Relaxed structures from a DFT study of interstitial H in amorphous In-Zn oxide (In:Zn = 1:1)

They can include metastable forms and reference structures, such as a clean host or a free molecule. Learned potentials proposed many of the starting structures, and made any amorphous part.

A periodic cell (HIn36O90Zn36, charge +1), relaxed in r2SCAN:
163
Lattice="12.7836 0 0 0 12.7836 0 0 0 12.7836" pbc="T T T"
O 8.165 5.297 0.016
O 5.357 6.936 0.206
O 2.153 3.743 0.29
In 10.338 5.575 0.356
Zn 8.677 0.686 0.468
Zn 0.97 2.257 0.53
In 7.52 7.3 0.493
O 10.724 0.988 0.58
Zn 5.942 2.446 0.57
O 9.689 7.696 0.551
In 4.059 12.578 0.599
Zn 1.544 10.306 0.723
Zn 5.588 9.799 0.823
O 12.169 6.353 0.912
O 2.501 6.659 1.003
O 7.882 2.574 1.059
In 11.653 8.378 1.23
O 10.841 10.409 1.155
Zn 10.699 2.818 1.31
In 1.063 5.138 1.467
In 8.766 10.411 1.518
In 11.95 12.34 1.546
O 7.203 9.063 1.638
O 12.512 3.417 1.679
O 5.425 4.046 1.657
O 4.185 8.85 1.854
O 2.686 11.439 1.868
O 0.764 0.903 2.01
O 5.485 11.601 1.967
O 8.504 12.436 1.993
O 3.845 1.297 2.136
In 7.696 4.434 2.125
O 0.667 9.237 2.15
O 9.914 4.432 2.185
Zn 5.017 6.971 2.164
O 7.021 6.505 2.543
In 2.32 7.917 2.697
In 3.931 3.283 2.932
O 2.004 3.871 3.161
In 4.211 10.432 3.24
In 2.338 0.241 3.271
In 5.737 0.484 3.316
O 0.901 6.418 3.326
In 0.212 2.474 3.508
Zn 7.149 8.256 3.541
O 11.117 8.383 3.511
O 11.573 11.754 3.516
Zn 12.342 9.98 3.69
O 8.751 10.262 3.74
O 3.953 6.778 3.805
In 9.497 12.41 3.756
O 10.892 1.82 3.857
O 5.404 2.379 4.091
O 8.135 4.018 4.141
In 10.201 3.802 4.311
In 11.873 6.665 4.368
O 2.864 9.238 4.4
O 5.738 9.403 4.401
O 4.067 12.277 4.367
O 7.328 12.708 4.525
O 1.326 1.217 4.797
O 12.428 4.141 4.827
Zn 9.742 8.95 4.785
Zn 7.092 10.751 4.77
In 1.551 5.17 4.914
O 10.149 5.833 5.146
Zn 8.071 5.855 5.114
Zn 6.685 3.256 5.185
Zn 4.451 5.651 5.285
O 8.088 7.869 5.311
Zn 4.403 8.254 5.304
O 6.236 5.175 5.51
O 3.213 4.257 5.622
O 12.77 9.936 5.644
Zn 1.907 10.252 5.662
Zn 10.995 1.214 5.773
O 9.794 12.453 5.78
O 0.349 6.645 6.038
Zn 11.301 11.17 6.276
Zn 4.132 12.682 6.271
O 10.386 2.966 6.409
O 2.377 11.805 6.642
In 7.863 0.141 6.66
O 7.27 2.258 6.734
O 10.179 9.567 6.704
O 7.367 10.815 6.697
Zn 12.131 3.779 6.835
In 1.329 0.865 6.918
O 4.764 7.119 6.896
Zn 0.457 8.382 6.874
O 12.1 0.115 7.02
Zn 10.059 5.897 7.132
O 5.779 0.013 7.211
O 8.327 5.014 7.168
In 8.079 8.977 7.196
O 3.473 1.522 7.354
O 2.306 8.979 7.395
O 0.892 2.893 7.524
In 2.921 3.642 7.633
In 6.314 5.563 7.564
Zn 5.582 1.925 7.717
In 8.846 3.043 7.885
O 5.058 3.924 8.034
O 2.29 5.651 7.961
O 9.34 7.477 8.13
O 11.479 5.112 8.166
O 9.172 0.917 8.252
Zn 2.376 10.76 8.286
Zn 6.035 11.161 8.341
In 3.285 7.425 8.437
Zn 10.748 8.934 8.521
Zn 11.169 0.661 8.62
O 12.474 8.098 8.705
In 0.479 6.038 8.904
O 6.801 9.243 8.863
H 9.037 7.158 8.988
O 1.442 0.597 9.134
O 4.123 11.393 9.057
In 3.519 0.777 9.513
O 11.437 2.295 9.614
O 6.484 5.925 9.592
O 5.408 1.654 9.707
Zn 0.703 2.495 9.656
O 2.896 2.988 9.802
O 8.815 3.914 9.817
O 1.256 10.645 9.838
O 7.264 11.897 9.787
Zn 8.992 0.028 9.999
Zn 6.105 7.778 10.024
In 4.933 3.786 10.119
O 4.248 8.258 10.143
O 9.843 9.594 10.105
In 10.985 4.291 10.166
O 1.806 7.128 10.247
O 0.368 4.475 10.333
O 10.951 12.469 10.447
Zn 8.163 5.79 10.559
In 0.707 8.825 10.592
In 7.651 10.056 10.764
In 3.831 10.337 10.85
Zn 6.465 0.512 10.911
O 10.115 6.129 10.876
In 0.971 12.409 10.971
Zn 2.122 4.252 11.243
O 3.835 5.271 11.245
O 7.718 7.907 11.24
Zn 10.018 8.009 11.314
O 8.337 1.193 11.423
Zn 11.268 1.493 11.496
O 3.098 12.358 11.501
O 0.471 1.561 11.597
O 6.187 3.67 11.734
In 10.848 10.761 11.724
In 8.301 3.254 11.803
O 11.863 8.831 11.846
O 5.676 10.298 11.798
In 3.325 7.26 11.942
O 2.415 9.281 12.07
O 10.449 3.565 12.164
O 8.775 10.996 12.255
O 5.629 0.788 12.591
O 0.122 11.445 12.621
Zn 5.103 5.028 12.753

A periodic cell (HIn36O90Zn36, charge +1), relaxed in HSE06:
163
Lattice="12.7836 0 0 0 12.7836 0 0 0 12.7836" pbc="T T T"
O 8.163 5.303 0.015
O 5.359 6.956 0.191
O 2.147 3.75 0.305
In 10.337 5.582 0.349
Zn 8.699 0.727 0.5
Zn 0.966 2.259 0.542
Zn 5.974 2.465 0.543
In 7.526 7.306 0.479
O 10.738 1.004 0.588
O 9.697 7.688 0.55
In 4.043 12.585 0.613
Zn 1.543 10.304 0.72
Zn 5.598 9.805 0.837
O 12.166 6.352 0.902
O 2.495 6.671 0.993
O 7.897 2.6 1.051
O 10.852 10.39 1.149
In 11.663 8.369 1.219
Zn 10.725 2.842 1.314
In 1.063 5.149 1.462
In 8.79 10.394 1.492
In 11.936 12.344 1.547
O 5.433 4.058 1.621
O 7.224 9.066 1.617
O 12.532 3.432 1.698
O 4.178 8.859 1.858
O 2.674 11.447 1.879
O 0.743 0.9 2.025
O 5.457 11.616 1.979
O 8.554 12.405 1.98
O 3.808 1.287 2.14
In 7.719 4.455 2.116
O 0.672 9.22 2.141
O 9.921 4.454 2.184
Zn 5.021 6.98 2.154
O 7.022 6.515 2.519
In 2.324 7.909 2.695
In 3.936 3.278 2.849
O 2.035 3.869 3.167
In 4.191 10.433 3.236
In 2.317 0.242 3.273
In 5.692 0.476 3.344
O 0.902 6.409 3.311
In 0.224 2.486 3.517
Zn 7.172 8.269 3.526
O 11.126 8.366 3.519
O 11.549 11.74 3.501
Zn 12.343 9.969 3.683
O 8.734 10.228 3.731
O 3.954 6.775 3.803
In 9.47 12.332 3.763
O 10.923 1.875 3.855
O 5.409 2.396 4.029
O 8.147 4.04 4.13
In 10.21 3.821 4.314
In 11.889 6.665 4.373
O 2.86 9.242 4.395
O 5.731 9.403 4.376
O 4.04 12.273 4.373
O 7.303 12.695 4.51
O 1.314 1.206 4.799
O 12.449 4.147 4.836
Zn 9.747 8.932 4.788
Zn 7.074 10.742 4.774
In 1.555 5.168 4.89
Zn 8.077 5.85 5.145
Zn 6.688 3.255 5.153
O 10.174 5.833 5.16
Zn 4.448 5.648 5.293
O 8.087 7.871 5.317
Zn 4.407 8.246 5.281
O 6.231 5.163 5.526
O 12.775 9.935 5.639
Zn 10.984 1.225 5.744
O 3.183 4.297 5.674
Zn 1.912 10.238 5.686
O 9.778 12.471 5.762
O 0.38 6.654 6.006
Zn 11.312 11.182 6.277
Zn 4.108 12.675 6.286
O 10.388 2.975 6.416
In 7.849 0.147 6.643
O 7.254 2.256 6.723
O 10.184 9.581 6.705
O 7.378 10.825 6.691
O 2.357 11.806 6.664
Zn 12.139 3.787 6.841
In 1.317 0.865 6.922
O 4.75 7.115 6.891
Zn 0.46 8.369 6.88
O 12.085 0.133 7.015
O 5.773 0.004 7.207
O 8.323 5.006 7.168
Zn 10.059 5.883 7.157
In 8.093 8.998 7.186
O 3.465 1.526 7.362
O 2.297 8.981 7.421
O 0.894 2.878 7.534
In 6.302 5.54 7.567
Zn 5.57 1.918 7.722
In 2.903 3.65 7.653
In 8.837 3.038 7.867
O 2.285 5.652 8.029
O 5.045 3.922 8.07
O 9.323 7.488 8.113
O 9.148 0.92 8.244
O 11.497 5.116 8.183
Zn 2.343 10.763 8.316
In 3.284 7.425 8.43
Zn 6.044 11.17 8.357
Zn 10.753 8.921 8.52
Zn 11.148 0.665 8.621
O 12.477 8.077 8.71
O 6.828 9.261 8.856
In 0.481 6.039 8.955
H 8.966 7.208 8.957
O 1.45 0.578 9.143
O 4.105 11.378 9.075
In 3.508 0.754 9.496
O 6.54 5.975 9.547
O 11.446 2.288 9.631
O 5.378 1.626 9.713
Zn 0.705 2.481 9.666
O 2.881 2.973 9.811
O 8.838 3.897 9.804
O 1.166 10.656 9.83
O 7.255 11.892 9.814
Zn 8.971 0.047 10.007
Zn 6.115 7.798 10.012
In 4.896 3.734 10.135
O 4.244 8.247 10.13
O 9.859 9.582 10.105
In 10.992 4.277 10.171
O 1.794 7.137 10.285
O 0.362 4.47 10.354
O 10.919 12.464 10.449
Zn 8.187 5.785 10.536
In 0.709 8.831 10.595
In 7.671 10.052 10.761
Zn 6.452 0.509 10.937
O 10.13 6.114 10.883
In 3.868 10.324 10.863
In 0.996 12.398 10.99
O 3.847 5.263 11.236
O 7.73 7.918 11.24
Zn 2.125 4.253 11.257
Zn 10.025 7.999 11.316
O 8.319 1.202 11.443
Zn 11.286 1.462 11.496
O 3.105 12.329 11.516
O 0.486 1.539 11.608
O 6.212 3.675 11.692
In 10.858 10.753 11.713
In 8.321 3.26 11.792
O 11.874 8.838 11.846
O 5.697 10.274 11.8
In 3.319 7.254 11.934
O 2.429 9.294 12.051
O 10.445 3.579 12.169
O 8.8 10.966 12.244
O 5.594 0.806 12.604
O 0.113 11.456 12.629
Zn 5.161 5.054 12.711

A periodic cell (HIn36O90Zn36, charge +1), relaxed in r2SCAN:
163
Lattice="12.7836 0 0 0 12.7836 0 0 0 12.7836" pbc="T T T"
O 5.363 6.968 0.14
O 8.216 5.286 0.181
O 2.198 3.72 0.324
Zn 8.69 0.752 0.445
In 10.374 5.589 0.367
Zn 1.001 2.226 0.538
Zn 6.021 2.507 0.505
In 7.553 7.28 0.481
O 10.728 0.998 0.581
O 9.709 7.693 0.577
In 4.084 12.557 0.559
Zn 1.532 10.297 0.735
Zn 5.579 9.749 0.773
O 7.906 2.619 1.005
O 12.199 6.361 0.957
O 2.53 6.621 1.028
O 10.798 10.423 1.162
Zn 10.721 2.824 1.311
In 11.639 8.391 1.255
In 1.073 5.122 1.51
In 8.714 10.475 1.51
O 5.428 4.066 1.57
O 7.204 9.067 1.61
In 11.93 12.338 1.56
O 12.549 3.393 1.675
O 4.189 8.836 1.838
O 2.711 11.409 1.853
O 5.507 11.605 1.922
O 0.762 0.876 2.014
O 8.469 12.508 2.005
O 3.807 1.257 2.086
In 7.746 4.447 2.138
Zn 5.03 6.983 2.123
O 9.982 4.417 2.225
O 0.657 9.238 2.172
O 6.989 6.515 2.547
In 2.317 7.915 2.701
In 3.915 3.245 2.765
O 2.026 3.867 3.182
In 4.242 10.417 3.221
In 2.349 0.204 3.252
In 5.778 0.457 3.282
O 0.915 6.415 3.369
In 0.226 2.45 3.515
Zn 7.16 8.258 3.527
O 11.104 8.381 3.535
O 11.55 11.748 3.523
Zn 12.318 9.982 3.715
O 8.733 10.252 3.734
O 3.972 6.785 3.783
In 9.473 12.391 3.772
O 10.911 1.804 3.867
O 5.439 2.385 3.947
O 8.155 4.011 4.151
In 10.228 3.794 4.319
O 4.095 12.265 4.342
In 11.871 6.671 4.39
O 2.893 9.219 4.392
O 5.74 9.388 4.399
O 7.317 12.677 4.561
O 1.343 1.18 4.785
O 12.442 4.115 4.839
Zn 9.712 8.938 4.812
Zn 7.1 10.711 4.828
In 1.54 5.155 4.955
Zn 6.69 3.186 5.13
Zn 4.453 5.536 5.108
Zn 8.056 5.837 5.13
O 10.152 5.821 5.171
O 8.065 7.841 5.314
Zn 4.434 8.198 5.3
O 6.206 5.096 5.469
Zn 1.913 10.213 5.645
O 3.203 4.244 5.662
O 12.772 9.931 5.658
Zn 10.992 1.183 5.767
O 9.785 12.421 5.797
O 0.331 6.631 6.077
Zn 4.142 12.638 6.248
Zn 11.267 11.12 6.329
O 10.38 2.947 6.397
O 2.386 11.773 6.628
In 7.866 0.098 6.698
O 7.236 2.24 6.731
O 10.195 9.49 6.729
O 7.418 10.749 6.737
Zn 12.114 3.771 6.85
In 1.319 0.829 6.893
O 4.804 7.108 6.939
Zn 0.412 8.39 6.891
O 12.09 0.085 7.016
Zn 10.027 5.996 7.137
O 8.255 5.041 7.188
O 5.777 12.743 7.214
O 3.484 1.497 7.348
In 8.094 8.882 7.276
O 2.294 8.931 7.386
O 0.884 2.857 7.508
In 6.206 5.517 7.508
In 2.901 3.617 7.648
Zn 5.562 1.889 7.708
In 8.84 3.054 7.845
O 2.291 5.627 7.974
O 9.179 0.94 8.249
O 5.031 3.921 8.167
O 11.455 5.113 8.153
O 9.23 7.381 8.277
Zn 2.355 10.705 8.26
Zn 6.044 11.113 8.349
In 3.288 7.401 8.447
Zn 11.181 0.656 8.617
Zn 10.649 8.768 8.592
O 12.452 8.085 8.724
In 0.466 6.044 8.868
O 6.78 9.274 8.914
O 4.112 11.32 9.036
O 1.409 0.517 9.102
In 3.489 0.63 9.459
O 11.469 2.282 9.617
Zn 0.719 2.444 9.647
O 6.676 6.061 9.573
O 5.352 1.549 9.683
O 8.905 4.028 9.728
Zn 8.716 6.091 9.676
O 2.788 2.88 9.818
O 7.295 11.946 9.769
O 1.33 10.594 9.878
Zn 9.014 0.105 10.026
In 4.746 3.519 10.222
In 11.062 4.278 10.182
O 1.797 7.115 10.246
Zn 6.135 7.904 10.187
O 4.25 8.21 10.169
O 9.843 9.631 10.15
O 0.403 4.475 10.306
H 6.465 5.395 10.257
O 10.971 12.486 10.456
In 0.671 8.794 10.611
In 7.684 10.142 10.781
In 3.768 10.3 10.848
Zn 6.494 0.515 10.918
O 10.276 6.151 10.918
In 0.949 12.382 10.971
O 3.814 5.226 11.21
Zn 2.065 4.263 11.286
Zn 9.975 8.023 11.345
O 7.74 8.056 11.315
O 8.328 1.325 11.392
Zn 11.285 1.499 11.507
O 3.079 12.327 11.485
O 0.491 1.546 11.601
O 6.249 3.853 11.567
In 8.34 3.435 11.739
In 10.84 10.78 11.743
O 5.63 10.368 11.785
In 3.287 7.233 11.941
O 11.853 8.848 11.88
O 2.389 9.237 12.101
O 10.481 3.575 12.16
O 8.769 11.151 12.267
O 5.536 0.918 12.5
O 0.112 11.441 12.636
Zn 5.1 5.066 12.711

A periodic cell (HIn36O90Zn36, charge +1), relaxed in HSE06:
163
Lattice="12.7836 0 0 0 12.7836 0 0 0 12.7836" pbc="T T T"
O 5.361 6.976 0.143
O 8.211 5.293 0.179
O 2.184 3.729 0.329
In 10.367 5.595 0.356
Zn 8.707 0.79 0.474
Zn 0.993 2.23 0.548
Zn 6.039 2.52 0.493
In 7.553 7.283 0.471
O 10.741 1.014 0.583
O 9.714 7.687 0.568
In 4.069 12.572 0.58
Zn 1.531 10.299 0.729
Zn 5.589 9.757 0.791
O 12.19 6.356 0.941
O 7.913 2.641 1.006
O 2.513 6.64 1.012
In 11.651 8.382 1.235
O 10.814 10.404 1.151
Zn 10.745 2.848 1.307
In 1.071 5.131 1.497
In 8.744 10.452 1.482
O 5.419 4.068 1.556
O 7.225 9.07 1.591
In 11.913 12.342 1.557
O 12.565 3.406 1.693
O 4.184 8.844 1.846
O 2.698 11.419 1.863
O 5.477 11.621 1.941
O 0.741 0.873 2.027
O 8.53 12.469 1.99
O 3.774 1.253 2.1
In 7.77 4.465 2.132
Zn 5.04 6.993 2.13
O 9.987 4.436 2.221
O 0.663 9.22 2.159
O 7.001 6.528 2.536
In 3.916 3.239 2.728
In 2.32 7.907 2.697
O 2.048 3.864 3.183
In 4.22 10.418 3.221
In 2.325 0.206 3.255
In 5.728 0.446 3.323
O 0.914 6.404 3.344
In 0.236 2.46 3.523
Zn 7.189 8.28 3.517
O 11.111 8.369 3.536
O 11.525 11.733 3.504
Zn 12.32 9.971 3.703
O 8.714 10.212 3.729
O 3.967 6.781 3.786
In 9.447 12.312 3.778
O 10.943 1.852 3.866
O 5.433 2.386 3.921
O 8.165 4.027 4.139
In 10.236 3.808 4.315
In 11.884 6.671 4.379
O 2.883 9.224 4.387
O 5.731 9.389 4.382
O 4.062 12.257 4.353
O 7.295 12.656 4.548
O 1.332 1.171 4.789
O 12.458 4.119 4.846
Zn 9.722 8.92 4.819
Zn 7.085 10.696 4.845
In 1.539 5.153 4.924
Zn 6.694 3.191 5.105
Zn 4.447 5.548 5.139
Zn 8.059 5.838 5.143
O 10.172 5.822 5.164
O 8.067 7.844 5.328
Zn 4.432 8.198 5.279
O 6.205 5.092 5.475
Zn 10.981 1.192 5.741
O 3.174 4.284 5.698
O 12.777 9.93 5.65
Zn 1.917 10.207 5.667
O 9.772 12.437 5.78
O 0.355 6.642 6.032
Zn 11.281 11.131 6.329
Zn 4.118 12.638 6.266
O 10.378 2.957 6.401
In 7.856 0.103 6.681
O 7.226 2.24 6.72
O 10.201 9.504 6.732
O 7.435 10.756 6.744
O 2.368 11.777 6.652
In 1.308 0.83 6.902
Zn 12.121 3.776 6.853
O 4.787 7.087 6.931
Zn 0.424 8.373 6.89
O 12.078 0.103 7.015
Zn 10.042 5.982 7.133
O 8.251 5.04 7.197
O 5.776 12.737 7.208
In 8.118 8.895 7.28
O 3.48 1.505 7.356
O 2.296 8.935 7.406
O 0.887 2.846 7.517
In 6.2 5.503 7.504
Zn 5.555 1.885 7.712
In 2.885 3.626 7.661
In 8.832 3.049 7.828
O 2.281 5.63 8.031
O 9.153 0.942 8.243
O 5.022 3.925 8.172
O 11.475 5.117 8.165
O 9.242 7.382 8.257
Zn 2.337 10.71 8.29
In 3.284 7.398 8.442
Zn 6.058 11.123 8.363
Zn 11.155 0.658 8.619
Zn 10.665 8.757 8.588
O 12.468 8.067 8.726
In 0.467 6.042 8.923
O 6.802 9.275 8.908
O 1.427 0.515 9.117
O 4.101 11.319 9.056
In 3.489 0.632 9.453
O 11.472 2.277 9.63
O 6.679 6.06 9.552
Zn 8.722 6.076 9.645
O 5.335 1.55 9.691
Zn 0.719 2.436 9.657
O 8.913 4.006 9.715
O 2.793 2.891 9.82
O 7.28 11.937 9.802
O 1.249 10.611 9.867
Zn 8.987 0.117 10.034
O 9.857 9.614 10.148
In 4.744 3.525 10.215
In 11.059 4.265 10.183
H 6.469 5.398 10.233
Zn 6.139 7.905 10.171
O 4.247 8.202 10.154
O 0.39 4.47 10.33
O 1.79 7.124 10.281
O 10.933 12.48 10.454
In 0.681 8.804 10.61
In 7.702 10.128 10.778
Zn 6.479 0.521 10.94
O 10.269 6.138 10.905
In 3.813 10.297 10.861
In 0.983 12.377 10.991
O 3.824 5.227 11.209
Zn 2.076 4.262 11.287
Zn 9.98 8.012 11.343
O 7.736 8.053 11.313
O 8.309 1.334 11.41
Zn 11.299 1.466 11.501
O 6.255 3.851 11.546
O 3.095 12.308 11.501
O 0.502 1.527 11.609
In 8.344 3.441 11.732
In 10.851 10.77 11.727
O 5.654 10.335 11.788
In 3.287 7.236 11.937
O 11.869 8.853 11.873
O 2.41 9.258 12.078
O 10.467 3.596 12.161
O 8.793 11.11 12.252
O 5.516 0.923 12.524
O 0.104 11.454 12.639
Zn 5.125 5.077 12.695

A periodic cell (HIn36O90Zn36, charge -1), relaxed in r2SCAN:
163
Lattice="12.7836 0 0 0 12.7836 0 0 0 12.7836" pbc="T T T"
O 5.336 7.087 0.041
O 8.246 5.249 0.186
O 2.161 3.741 0.271
In 10.412 5.579 0.353
In 7.59 7.215 0.443
Zn 8.637 0.796 0.478
Zn 1.019 2.226 0.543
In 4.402 12.299 0.51
O 10.716 1.007 0.597
Zn 5.912 2.498 0.551
O 9.715 7.657 0.565
Zn 5.385 9.17 0.56
Zn 1.542 10.349 0.756
O 12.245 6.391 0.879
O 7.855 2.618 1.037
O 2.624 6.578 1.076
O 10.715 10.445 1.171
Zn 10.74 2.829 1.321
In 11.602 8.413 1.262
In 1.08 5.117 1.484
O 7.164 9.044 1.477
In 8.582 10.552 1.531
O 5.349 4.112 1.609
In 11.91 12.361 1.579
O 12.563 3.381 1.703
O 2.865 11.351 1.813
O 0.817 0.848 2.001
O 4.198 8.689 1.978
O 3.963 1.232 2.058
In 7.746 4.413 2.149
Zn 4.862 6.72 2.132
O 5.71 11.586 2.089
O 8.485 12.578 2.067
O 10.003 4.432 2.233
O 0.656 9.253 2.156
O 6.852 6.429 2.395
In 2.286 7.922 2.73
In 3.946 3.195 2.875
O 2.049 3.87 3.148
In 2.467 0.185 3.169
In 4.378 10.39 3.205
O 0.856 6.423 3.329
Zn 7.043 8.223 3.265
In 5.85 0.452 3.359
In 0.313 2.432 3.529
O 11.112 8.408 3.522
O 11.553 11.747 3.53
Zn 12.354 9.991 3.708
O 8.717 10.256 3.743
O 3.832 6.651 3.845
In 9.473 12.345 3.827
O 11.002 1.79 3.876
O 5.473 2.369 4.048
O 8.211 3.895 4.14
In 10.316 3.767 4.319
In 11.869 6.733 4.445
O 2.943 9.25 4.372
O 5.823 9.294 4.419
O 4.133 12.234 4.369
O 8.226 7.618 4.747
O 7.355 12.598 4.668
O 1.465 1.159 4.751
O 12.516 4.096 4.857
In 1.583 5.209 4.899
Zn 9.746 9.029 4.869
Zn 7.153 10.62 4.977
Zn 8.174 5.638 5.136
Zn 6.708 3.219 5.22
O 10.239 5.762 5.247
Zn 4.4 8.165 5.227
Zn 4.45 5.535 5.3
O 6.261 5.15 5.454
H 7.632 7.86 5.494
O 3.166 4.195 5.645
O 0.108 9.987 5.595
Zn 2.019 10.226 5.676
Zn 11.045 1.157 5.771
O 9.85 12.387 5.841
O 0.397 6.706 6.066
Zn 11.38 11.12 6.322
Zn 4.177 12.672 6.264
O 10.437 2.908 6.405
O 10.44 9.425 6.643
O 2.424 11.816 6.642
O 7.304 2.195 6.745
In 7.914 0.03 6.772
Zn 12.145 3.794 6.844
O 4.608 7.078 6.834
In 1.391 0.876 6.891
Zn 0.319 8.48 6.911
O 7.496 10.64 6.896
O 12.17 0.09 7.034
O 8.333 4.988 7.143
Zn 10.004 6.056 7.237
O 5.814 12.745 7.237
O 3.531 1.53 7.368
O 0.911 2.874 7.527
In 6.328 5.748 7.504
O 2.216 9.03 7.461
In 7.518 8.621 7.581
Zn 5.598 1.934 7.692
In 2.938 3.658 7.661
In 8.889 3.028 7.852
O 5.098 4.016 7.959
O 2.273 5.651 8.015
O 11.464 5.12 8.152
O 9.223 0.905 8.274
Zn 2.343 10.834 8.295
O 9.181 7.378 8.419
In 3.229 7.459 8.424
Zn 10.495 8.846 8.526
Zn 5.99 11.219 8.467
Zn 11.217 0.644 8.623
O 12.362 8.132 8.737
In 0.434 6.072 8.878
O 4.077 11.465 9.098
O 1.462 0.6 9.15
O 6.483 9.399 9.229
In 3.548 0.826 9.577
O 11.44 2.294 9.6
Zn 0.694 2.482 9.622
O 6.505 5.938 9.601
O 5.45 1.749 9.674
O 8.881 4 9.74
O 2.966 3.008 9.794
Zn 8.502 6.044 9.779
O 7.288 11.995 9.836
O 1.368 10.649 9.946
In 5.028 3.921 10.038
Zn 9.039 0.082 10.051
In 11.037 4.293 10.176
O 4.14 8.248 10.188
O 9.772 9.675 10.177
O 0.404 4.456 10.288
O 1.688 7.145 10.269
Zn 6.012 7.697 10.294
O 10.987 12.486 10.478
In 0.588 8.85 10.58
In 3.647 10.345 10.83
Zn 6.557 0.698 10.876
O 10.208 6.127 10.934
In 7.631 10.163 10.851
In 0.994 12.457 11.034
Zn 2.143 4.199 11.214
O 3.817 5.303 11.208
Zn 9.971 8.014 11.286
O 7.691 8.058 11.316
O 8.431 1.367 11.395
Zn 11.242 1.534 11.509
O 3.106 12.444 11.534
O 0.453 1.602 11.602
O 6.173 3.738 11.73
In 8.298 3.45 11.758
In 10.79 10.806 11.781
In 3.153 7.226 11.907
O 11.797 8.883 11.881
O 2.317 9.231 12.13
O 5.332 10.536 12.059
O 10.484 3.568 12.165
O 8.698 11.208 12.296
O 5.797 0.801 12.599
Zn 5.076 5.101 12.709
O 0.108 11.468 12.666

A periodic cell (HIn36O90Zn36, charge -1), relaxed in HSE06:
163
Lattice="12.7836 0 0 0 12.7836 0 0 0 12.7836" pbc="T T T"
O 5.351 7.113 0.015
O 8.257 5.26 0.173
O 2.157 3.746 0.281
In 10.417 5.58 0.34
In 7.61 7.227 0.418
Zn 8.662 0.855 0.528
Zn 5.933 2.531 0.532
In 4.365 12.309 0.534
O 10.729 1.028 0.611
Zn 1.021 2.225 0.556
O 9.736 7.653 0.554
Zn 5.393 9.173 0.568
Zn 1.527 10.347 0.758
O 12.243 6.38 0.874
O 7.859 2.652 1.042
O 2.619 6.591 1.06
O 10.75 10.422 1.17
Zn 10.774 2.855 1.326
In 11.624 8.395 1.259
O 7.187 9.049 1.445
In 1.09 5.125 1.478
In 8.634 10.511 1.48
O 5.331 4.135 1.586
In 11.887 12.373 1.598
O 12.587 3.4 1.716
O 2.831 11.356 1.84
O 0.789 0.848 2.023
O 4.2 8.681 1.992
O 8.559 12.512 2.032
O 3.9 1.225 2.086
In 7.781 4.444 2.139
Zn 4.887 6.728 2.145
O 5.663 11.622 2.13
O 10.012 4.454 2.23
O 0.664 9.23 2.154
O 6.873 6.442 2.363
In 2.3 7.911 2.729
In 3.942 3.191 2.818
In 2.431 0.181 3.189
O 2.069 3.871 3.156
Zn 7.079 8.255 3.246
In 4.355 10.389 3.205
O 0.868 6.415 3.311
In 5.776 0.444 3.417
In 0.325 2.455 3.538
O 11.128 8.382 3.516
O 11.515 11.727 3.526
Zn 12.356 9.976 3.701
O 8.688 10.201 3.729
O 3.841 6.639 3.847
In 9.422 12.252 3.835
O 11.035 1.849 3.865
O 5.463 2.382 4.013
O 8.217 3.91 4.124
In 10.32 3.784 4.32
In 11.885 6.716 4.432
O 2.944 9.245 4.372
O 5.815 9.29 4.396
O 4.087 12.223 4.399
O 8.228 7.592 4.727
O 7.328 12.576 4.659
O 1.439 1.157 4.761
O 12.528 4.116 4.859
In 1.588 5.213 4.881
Zn 9.75 8.991 4.858
Zn 7.13 10.599 4.997
Zn 6.71 3.212 5.196
Zn 8.169 5.628 5.152
O 10.257 5.761 5.241
Zn 4.41 8.155 5.212
Zn 4.443 5.529 5.322
O 6.252 5.13 5.475
H 7.637 7.833 5.469
O 0.129 9.992 5.581
Zn 11.029 1.165 5.73
O 3.136 4.222 5.684
Zn 2.034 10.225 5.689
O 9.827 12.409 5.82
O 0.423 6.719 6.022
Zn 11.396 11.137 6.296
Zn 4.151 12.669 6.301
O 10.433 2.914 6.405
O 10.468 9.441 6.606
O 7.287 2.187 6.739
O 2.398 11.822 6.667
In 7.899 0.023 6.763
Zn 12.147 3.798 6.842
O 4.586 7.068 6.832
In 1.375 0.882 6.9
Zn 0.344 8.468 6.895
O 7.503 10.638 6.905
O 12.15 0.111 7.021
O 8.331 4.978 7.143
Zn 10.008 6.037 7.24
O 5.81 12.734 7.246
O 3.519 1.534 7.387
O 0.912 2.872 7.533
In 6.324 5.742 7.509
In 7.46 8.593 7.548
O 2.225 9.033 7.478
Zn 5.592 1.923 7.717
In 2.926 3.664 7.678
In 8.876 3.022 7.833
O 5.087 4.016 7.988
O 2.269 5.657 8.062
O 11.485 5.125 8.16
O 9.198 0.908 8.27
Zn 2.335 10.835 8.315
O 9.186 7.382 8.395
In 3.231 7.458 8.421
Zn 10.519 8.818 8.466
Zn 5.989 11.23 8.507
Zn 11.195 0.648 8.617
O 12.392 8.112 8.729
In 0.439 6.066 8.918
O 4.064 11.463 9.126
O 1.451 0.601 9.158
O 6.51 9.401 9.233
In 3.526 0.827 9.591
O 11.435 2.292 9.606
Zn 0.685 2.482 9.625
O 6.513 5.964 9.584
O 5.428 1.724 9.696
O 8.89 3.99 9.724
O 2.959 3.008 9.803
Zn 8.506 6.064 9.765
O 7.298 11.981 9.873
In 5.005 3.895 10.049
O 1.342 10.659 9.96
Zn 9.024 0.128 10.07
O 9.867 9.65 10.146
In 11.032 4.283 10.167
O 4.126 8.26 10.179
O 0.391 4.452 10.305
O 1.678 7.14 10.302
Zn 6.01 7.712 10.297
O 10.968 12.491 10.483
In 0.6 8.848 10.569
In 7.805 10.112 10.729
Zn 6.531 0.665 10.921
O 10.224 6.111 10.926
In 3.614 10.362 10.853
In 0.993 12.469 11.045
Zn 2.144 4.204 11.225
O 3.821 5.306 11.204
O 7.726 8.047 11.291
Zn 10.042 7.997 11.285
O 8.398 1.374 11.431
Zn 11.253 1.53 11.514
O 3.075 12.476 11.536
O 0.453 1.603 11.613
In 8.307 3.462 11.743
O 6.193 3.759 11.704
In 10.842 10.806 11.779
In 3.152 7.234 11.901
O 11.833 8.888 11.886
O 2.295 9.23 12.122
O 10.478 3.576 12.162
O 5.185 10.589 12.158
O 8.757 11.122 12.253
O 5.728 0.834 12.617
Zn 5.105 5.13 12.683
O 0.093 11.495 12.675
